Relaxed structures from a DFT study of B on In's site at the P core of the Lomer edge dislocation in InP (F-43m)

They can include metastable forms and reference structures, such as a clean host or a free molecule. Learned potentials proposed many of the starting structures, and made any amorphous part.

The host alone in the dipole's cell (280 In and 280 P atoms), relaxed in r2SCAN:
560
Lattice="20.6708 -20.9767 -2.0937 20.6722 20.9767 2.0832 0 0 16.707" pbc="T T T"
In 20.703 -18.764 -0.005
P 22.86 -17.26 -0.006
P 18.729 -17.21 -0.005
In 21.262 -12.774 -0.006
In 25.396 -12.804 -0.007
In 17.207 -12.645 -0.004
In 13.131 -12.445 -0.004
P 23.347 -11.263 -0.006
P 27.554 -11.349 -0.007
P 19.283 -11.202 -0.005
P 11.022 -11.094 -0.003
P 15.232 -11.096 -0.004
In 8.951 -6.916 -0.002
In 13.093 -6.915 -0.004
In 17.189 -6.832 -0.004
In 21.201 -6.741 -0.006
In 25.357 -6.736 -0.007
In 29.583 -6.652 -0.008
In 33.804 -6.652 -0.008
P 11.021 -5.535 -0.003
P 6.932 -5.434 -0.002
P 15.112 -5.434 -0.003
P 19.127 -5.228 -0.005
P 23.238 -5.225 -0.006
P 27.416 -5.175 -0.007
P 35.971 -5.175 -0.009
P 31.694 -5.06 -0.008
In 9.653 -1.226 -0.003
In 12.391 -1.226 -0.003
In 1.568 -0.767 -0.001
In 5.724 -0.847 -0.002
In 16.319 -0.847 -0.004
In 20.476 -0.767 -0.005
In 24.686 -0.735 -0.006
In 38.701 -0.735 -0.01
In 28.968 -0.646 -0.007
In 34.42 -0.646 -0.009
P 20.23 -20.209 2.083
In 23.123 -15.785 2.082
In 19.002 -15.743 2.083
P 21.111 -14.25 2.083
P 25.28 -14.313 2.082
P 17.118 -14.08 2.084
In 19.296 -9.755 2.084
In 23.364 -9.76 2.082
In 27.549 -9.798 2.081
In 11.022 -9.689 2.085
In 15.218 -9.692 2.084
P 8.921 -8.322 2.086
P 13.122 -8.322 2.085
P 17.273 -8.253 2.084
P 25.452 -8.256 2.082
P 21.315 -8.22 2.083
P 29.622 -8.207 2.081
In 11.022 -4.127 2.086
In 7.064 -4.016 2.086
In 14.98 -4.016 2.085
In 18.898 -3.765 2.083
In 23.016 -3.739 2.082
In 27.262 -3.662 2.081
In 36.125 -3.662 2.079
In 31.693 -3.509 2.08
P 9.072 -2.576 2.085
P 12.972 -2.577 2.086
P 5.255 -2.28 2.087
P 16.789 -2.279 2.084
P 20.882 -2.221 2.083
P 25.047 -2.207 2.082
P 38.34 -2.207 2.078
P 29.364 -2.115 2.081
P 34.023 -2.115 2.079
In 8.504 2.006 2.086
In 13.54 2.006 2.085
In 4.212 2.18 2.088
In 17.833 2.18 2.083
In 22.013 2.213 2.083
In 26.104 2.251 2.082
In 37.284 2.252 2.078
In 29.919 2.761 2.081
In 33.47 2.761 2.08
P 11.022 3.207 2.086
P 6.459 3.61 2.087
P 15.585 3.61 2.084
P 19.855 3.716 2.083
P 23.987 3.766 2.083
P 27.811 4.072 2.081
P 35.578 4.073 2.079
P 31.695 4.474 2.08
In 8.944 8.009 2.086
In 13.101 8.009 2.085
In 17.32 8.172 2.084
In 21.454 8.202 2.083
In 25.508 8.331 2.082
In 29.585 8.531 2.081
P 11.022 9.606 2.086
P 15.161 9.628 2.085
P 19.369 9.713 2.084
P 23.432 9.775 2.082
P 27.483 9.88 2.081
In 25.527 14.145 2.081
In 17.359 14.24 2.084
In 21.515 14.236 2.083
P 23.589 15.749 2.082
P 19.478 15.751 2.083
In 20.703 -18.764 4.171
P 22.86 -17.26 4.171
P 18.729 -17.21 4.171
In 21.262 -12.774 4.171
In 25.396 -12.804 4.17
In 17.208 -12.645 4.172
In 13.131 -12.445 4.173
P 23.347 -11.263 4.17
P 27.554 -11.349 4.17
P 19.283 -11.202 4.172
P 11.022 -11.094 4.174
P 15.232 -11.096 4.173
In 8.95 -6.916 4.174
In 13.093 -6.916 4.173
In 17.189 -6.832 4.173
In 21.201 -6.741 4.171
In 25.357 -6.736 4.17
In 29.583 -6.652 4.169
In 33.804 -6.652 4.168
P 11.021 -5.535 4.174
P 6.932 -5.434 4.175
P 15.112 -5.434 4.173
P 19.127 -5.228 4.172
P 23.238 -5.225 4.171
P 27.416 -5.175 4.17
P 35.971 -5.175 4.168
P 31.694 -5.06 4.169
In 9.653 -1.225 4.173
In 12.391 -1.226 4.174
In 1.568 -0.767 4.176
In 5.724 -0.847 4.175
In 16.319 -0.847 4.172
In 20.476 -0.767 4.172
In 24.686 -0.735 4.17
In 38.701 -0.735 4.167
In 28.968 -0.646 4.169
In 34.42 -0.646 4.168
P 7.935 0.616 4.175
P 14.109 0.617 4.173
P 3.753 0.736 4.176
P 18.291 0.736 4.172
P 22.485 0.767 4.171
P 26.7 0.828 4.17
P 36.687 0.829 4.167
P 30.578 1.378 4.169
P 32.811 1.378 4.168
In 11.022 4.803 4.174
In 6.654 5.102 4.175
In 15.391 5.102 4.173
In 19.592 5.191 4.172
In 23.714 5.233 4.171
In 27.697 5.508 4.169
In 35.691 5.509 4.168
In 31.694 5.829 4.169
P 8.92 6.442 4.174
P 13.124 6.442 4.173
P 17.435 6.664 4.172
P 21.605 6.726 4.171
P 25.598 6.896 4.17
P 29.589 7.138 4.169
P 33.799 7.138 4.168
In 11.023 11.168 4.174
In 15.168 11.178 4.173
In 19.353 11.216 4.172
In 23.42 11.222 4.17
In 27.498 11.284 4.17
P 17.264 12.72 4.173
P 25.443 12.723 4.17
P 13.094 12.77 4.173
P 21.401 12.757 4.171
In 19.7 17.238 4.172
In 23.819 17.212 4.171
P 21.834 18.756 4.171
P 20.23 -20.209 6.26
In 23.124 -15.785 6.259
In 19.002 -15.743 6.26
P 21.111 -14.25 6.259
P 25.28 -14.313 6.258
P 17.118 -14.08 6.261
In 19.296 -9.755 6.26
In 23.364 -9.76 6.259
In 27.549 -9.798 6.258
In 11.022 -9.689 6.262
In 15.218 -9.692 6.261
P 8.921 -8.322 6.263
P 13.122 -8.322 6.262
P 17.273 -8.253 6.261
P 25.452 -8.256 6.258
P 21.315 -8.22 6.26
P 29.622 -8.207 6.258
In 11.022 -4.127 6.262
In 7.064 -4.016 6.263
In 14.98 -4.016 6.262
In 18.897 -3.765 6.26
In 23.016 -3.739 6.259
In 27.262 -3.662 6.258
In 36.125 -3.662 6.256
In 31.694 -3.509 6.257
P 9.071 -2.576 6.262
P 12.972 -2.577 6.262
P 5.254 -2.28 6.264
P 16.789 -2.279 6.261
P 20.882 -2.221 6.26
P 25.047 -2.207 6.259
P 38.34 -2.207 6.255
P 29.365 -2.115 6.258
P 34.023 -2.115 6.256
In 8.504 2.006 6.263
In 13.54 2.006 6.261
In 4.212 2.18 6.264
In 17.833 2.18 6.26
In 22.013 2.213 6.26
In 26.104 2.251 6.259
In 37.284 2.252 6.255
In 29.918 2.761 6.257
In 33.47 2.761 6.257
P 11.022 3.207 6.262
P 6.459 3.61 6.263
P 15.585 3.61 6.261
P 19.855 3.716 6.26
P 23.987 3.766 6.259
P 27.811 4.072 6.258
P 35.577 4.073 6.256
P 31.694 4.475 6.257
In 8.944 8.009 6.263
In 13.101 8.009 6.262
In 17.32 8.172 6.261
In 21.454 8.202 6.26
In 25.508 8.331 6.258
In 29.585 8.531 6.258
P 11.022 9.606 6.262
P 15.161 9.628 6.261
P 19.369 9.713 6.26
P 23.432 9.775 6.259
P 27.484 9.88 6.258
In 25.527 14.145 6.258
In 17.359 14.24 6.261
In 21.515 14.236 6.26
P 23.589 15.749 6.259
P 19.478 15.751 6.26
In 20.703 -18.763 8.348
P 22.86 -17.26 8.347
P 18.729 -17.21 8.348
In 21.262 -12.774 8.348
In 25.396 -12.804 8.347
In 17.208 -12.645 8.349
In 13.131 -12.445 8.35
P 23.347 -11.263 8.347
P 27.554 -11.349 8.346
P 19.283 -11.202 8.349
P 15.232 -11.097 8.349
In 13.093 -6.915 8.35
In 17.189 -6.831 8.349
In 21.201 -6.741 8.348
In 25.357 -6.736 8.347
In 29.583 -6.652 8.346
In 33.804 -6.652 8.345
P 15.112 -5.434 8.35
P 19.127 -5.228 8.348
P 23.238 -5.225 8.348
P 27.416 -5.175 8.346
P 35.971 -5.175 8.345
P 31.694 -5.06 8.345
In 16.319 -0.847 8.349
In 20.476 -0.767 8.348
In 24.686 -0.735 8.347
In 38.701 -0.735 8.343
In 28.968 -0.646 8.346
In 34.42 -0.646 8.345
P 14.109 0.617 8.35
P 18.291 0.736 8.348
P 22.485 0.767 8.348
P 26.701 0.828 8.347
P 36.687 0.829 8.343
P 30.577 1.378 8.345
P 32.811 1.378 8.345
In 15.391 5.102 8.35
In 19.592 5.191 8.348
In 23.714 5.233 8.348
In 27.697 5.508 8.346
In 35.691 5.509 8.345
In 31.694 5.829 8.345
P 17.435 6.664 8.349
P 21.605 6.726 8.348
P 25.598 6.896 8.347
P 29.589 7.138 8.346
P 33.799 7.138 8.345
In 15.168 11.178 8.35
In 19.353 11.216 8.349
In 23.42 11.222 8.347
In 27.498 11.284 8.347
P 17.264 12.72 8.349
P 25.443 12.723 8.347
P 21.401 12.757 8.348
In 19.7 17.238 8.348
In 23.818 17.212 8.348
P 21.834 18.756 8.348
P 11.022 -11.094 8.351
In 8.951 -6.916 8.351
P 11.022 -5.535 8.351
P 6.932 -5.433 8.351
In 9.653 -1.225 8.35
In 12.392 -1.226 8.351
In 1.568 -0.767 8.353
In 5.725 -0.847 8.352
P 7.935 0.616 8.351
P 3.753 0.736 8.353
In 11.022 4.803 8.351
In 6.654 5.102 8.352
P 8.92 6.442 8.351
P 13.124 6.442 8.35
In 11.023 11.168 8.351
P 13.094 12.77 8.35
P 20.23 -20.209 10.437
In 23.124 -15.785 10.436
In 19.002 -15.743 10.437
P 21.111 -14.25 10.436
P 25.28 -14.313 10.435
P 17.118 -14.08 10.438
In 19.296 -9.755 10.437
In 23.364 -9.76 10.436
In 27.549 -9.798 10.435
In 11.022 -9.689 10.439
In 15.218 -9.692 10.438
P 8.921 -8.322 10.44
P 13.122 -8.322 10.438
P 17.273 -8.253 10.438
P 25.452 -8.256 10.435
P 21.315 -8.22 10.436
P 29.622 -8.207 10.434
In 11.022 -4.126 10.439
In 7.064 -4.016 10.44
In 14.98 -4.016 10.438
In 18.898 -3.765 10.437
In 23.016 -3.739 10.436
In 27.262 -3.662 10.435
In 36.125 -3.662 10.433
In 31.694 -3.509 10.434
P 9.072 -2.576 10.439
P 12.972 -2.577 10.439
P 5.255 -2.28 10.44
P 16.789 -2.279 10.437
P 20.882 -2.221 10.437
P 25.047 -2.207 10.436
P 38.34 -2.207 10.432
P 29.365 -2.115 10.434
P 34.023 -2.115 10.433
In 8.504 2.006 10.44
In 13.54 2.007 10.438
In 4.212 2.18 10.441
In 17.833 2.18 10.437
In 22.013 2.213 10.436
In 26.104 2.251 10.436
In 37.284 2.252 10.432
In 29.918 2.761 10.434
In 33.47 2.761 10.434
P 11.022 3.207 10.439
P 6.459 3.61 10.44
P 15.585 3.61 10.438
P 19.856 3.716 10.437
P 23.987 3.766 10.436
P 27.811 4.073 10.435
P 35.578 4.073 10.433
P 31.694 4.474 10.434
In 8.944 8.009 10.44
In 13.101 8.009 10.439
In 17.32 8.172 10.438
In 21.454 8.202 10.436
In 25.508 8.331 10.435
In 29.585 8.531 10.434
P 11.023 9.606 10.439
P 15.161 9.628 10.438
P 19.369 9.713 10.437
P 23.432 9.775 10.435
P 27.483 9.88 10.435
In 25.527 14.145 10.435
In 17.359 14.24 10.438
In 21.515 14.236 10.436
P 23.589 15.749 10.436
P 19.478 15.751 10.437
In 20.703 -18.764 12.525
P 22.86 -17.26 12.524
P 18.729 -17.21 12.525
In 21.262 -12.774 12.525
In 25.396 -12.804 12.524
In 17.207 -12.645 12.526
In 13.131 -12.445 12.527
P 23.347 -11.263 12.524
P 27.554 -11.349 12.523
P 19.283 -11.202 12.526
P 11.022 -11.094 12.527
P 15.232 -11.096 12.526
In 8.951 -6.916 12.528
In 13.093 -6.915 12.527
In 17.189 -6.832 12.526
In 21.201 -6.741 12.525
In 25.357 -6.736 12.524
In 29.583 -6.652 12.523
In 33.804 -6.652 12.522
P 11.021 -5.535 12.527
P 6.932 -5.434 12.528
P 15.112 -5.434 12.527
P 19.127 -5.228 12.525
P 23.238 -5.225 12.524
P 27.416 -5.175 12.523
P 35.971 -5.175 12.521
P 31.694 -5.06 12.522
In 9.653 -1.225 12.527
In 12.392 -1.226 12.528
In 1.568 -0.767 12.53
In 5.724 -0.847 12.529
In 16.319 -0.847 12.526
In 20.476 -0.767 12.525
In 24.686 -0.735 12.524
In 38.701 -0.735 12.52
In 28.968 -0.646 12.523
In 34.42 -0.646 12.521
P 7.935 0.616 12.528
P 14.108 0.617 12.527
P 3.753 0.736 12.53
P 18.291 0.736 12.525
P 22.485 0.767 12.525
P 26.701 0.828 12.524
P 36.687 0.829 12.52
P 30.578 1.378 12.522
P 32.811 1.378 12.522
In 11.022 4.803 12.527
In 6.654 5.102 12.529
In 15.391 5.102 12.526
In 19.592 5.191 12.525
In 23.714 5.233 12.524
In 27.697 5.508 12.523
In 35.691 5.509 12.521
In 31.694 5.829 12.522
P 8.92 6.442 12.528
P 13.124 6.442 12.527
P 17.435 6.664 12.526
P 21.605 6.726 12.525
P 25.598 6.896 12.523
P 29.589 7.138 12.523
P 33.799 7.138 12.521
In 11.023 11.168 12.528
In 15.168 11.178 12.527
In 19.353 11.216 12.526
In 23.42 11.222 12.524
In 27.498 11.284 12.523
P 17.264 12.72 12.526
P 25.443 12.723 12.523
P 13.094 12.77 12.527
P 21.401 12.757 12.525
In 19.7 17.238 12.525
In 23.819 17.212 12.524
P 21.834 18.756 12.524
P 20.23 -20.209 14.613
In 23.123 -15.785 14.613
In 19.002 -15.743 14.613
P 21.111 -14.25 14.613
P 25.28 -14.313 14.612
P 17.118 -14.08 14.614
In 19.296 -9.755 14.614
In 23.364 -9.76 14.612
In 27.549 -9.798 14.612
In 11.022 -9.689 14.616
In 15.218 -9.692 14.615
P 8.921 -8.322 14.616
P 13.122 -8.322 14.615
P 17.273 -8.253 14.615
P 25.452 -8.256 14.612
P 21.315 -8.22 14.613
P 29.622 -8.207 14.611
In 11.022 -4.127 14.616
In 7.064 -4.016 14.616
In 14.98 -4.016 14.615
In 18.897 -3.765 14.614
In 23.016 -3.739 14.613
In 27.262 -3.662 14.611
In 36.125 -3.662 14.61
In 31.694 -3.509 14.611
P 9.071 -2.576 14.615
P 12.972 -2.577 14.616
P 5.255 -2.28 14.617
P 16.789 -2.279 14.614
P 20.882 -2.221 14.613
P 25.047 -2.207 14.612
P 38.34 -2.207 14.609
P 29.365 -2.115 14.611
P 34.023 -2.115 14.61
In 8.505 2.006 14.617
In 13.54 2.006 14.615
In 4.212 2.18 14.618
In 17.833 2.18 14.614
In 22.013 2.213 14.613
In 26.104 2.251 14.612
In 37.284 2.252 14.609
In 29.918 2.761 14.611
In 33.47 2.761 14.611
P 11.022 3.207 14.616
P 6.459 3.61 14.617
P 15.585 3.61 14.615
P 19.855 3.716 14.614
P 23.987 3.766 14.613
P 27.811 4.073 14.611
P 35.577 4.073 14.61
P 31.694 4.474 14.611
In 8.944 8.009 14.616
In 13.101 8.008 14.615
In 17.32 8.172 14.614
In 21.454 8.202 14.613
In 25.508 8.331 14.612
In 29.585 8.531 14.611
P 11.023 9.606 14.616
P 15.161 9.628 14.615
P 19.369 9.713 14.614
P 23.433 9.775 14.612
P 27.484 9.88 14.612
In 25.527 14.145 14.612
In 17.359 14.24 14.615
In 21.515 14.236 14.613
P 23.589 15.749 14.613
P 19.478 15.751 14.614
P 7.935 0.616 16.705
P 14.108 0.616 16.703
P 3.753 0.736 16.706
P 18.291 0.736 16.702
P 22.485 0.767 16.701
P 26.701 0.828 16.701
P 36.687 0.829 16.697
P 30.577 1.378 16.699
P 32.81 1.378 16.699
In 11.022 4.803 16.704
In 6.653 5.102 16.705
In 15.391 5.102 16.703
In 19.592 5.191 16.702
In 23.714 5.233 16.701
In 27.697 5.508 16.7
In 35.691 5.509 16.698
In 31.694 5.829 16.699
P 8.92 6.442 16.705
P 13.124 6.442 16.704
P 17.435 6.664 16.703
P 21.605 6.726 16.702
P 25.598 6.896 16.7
P 29.589 7.138 16.7
P 33.799 7.138 16.698
In 11.023 11.168 16.704
In 15.168 11.178 16.703
In 19.353 11.216 16.702
In 23.42 11.222 16.701
In 27.498 11.284 16.7
P 17.264 12.72 16.703
P 25.443 12.723 16.7
P 13.094 12.77 16.704
P 21.401 12.757 16.702
In 19.7 17.238 16.702
In 23.819 17.212 16.701
P 21.834 18.756 16.701
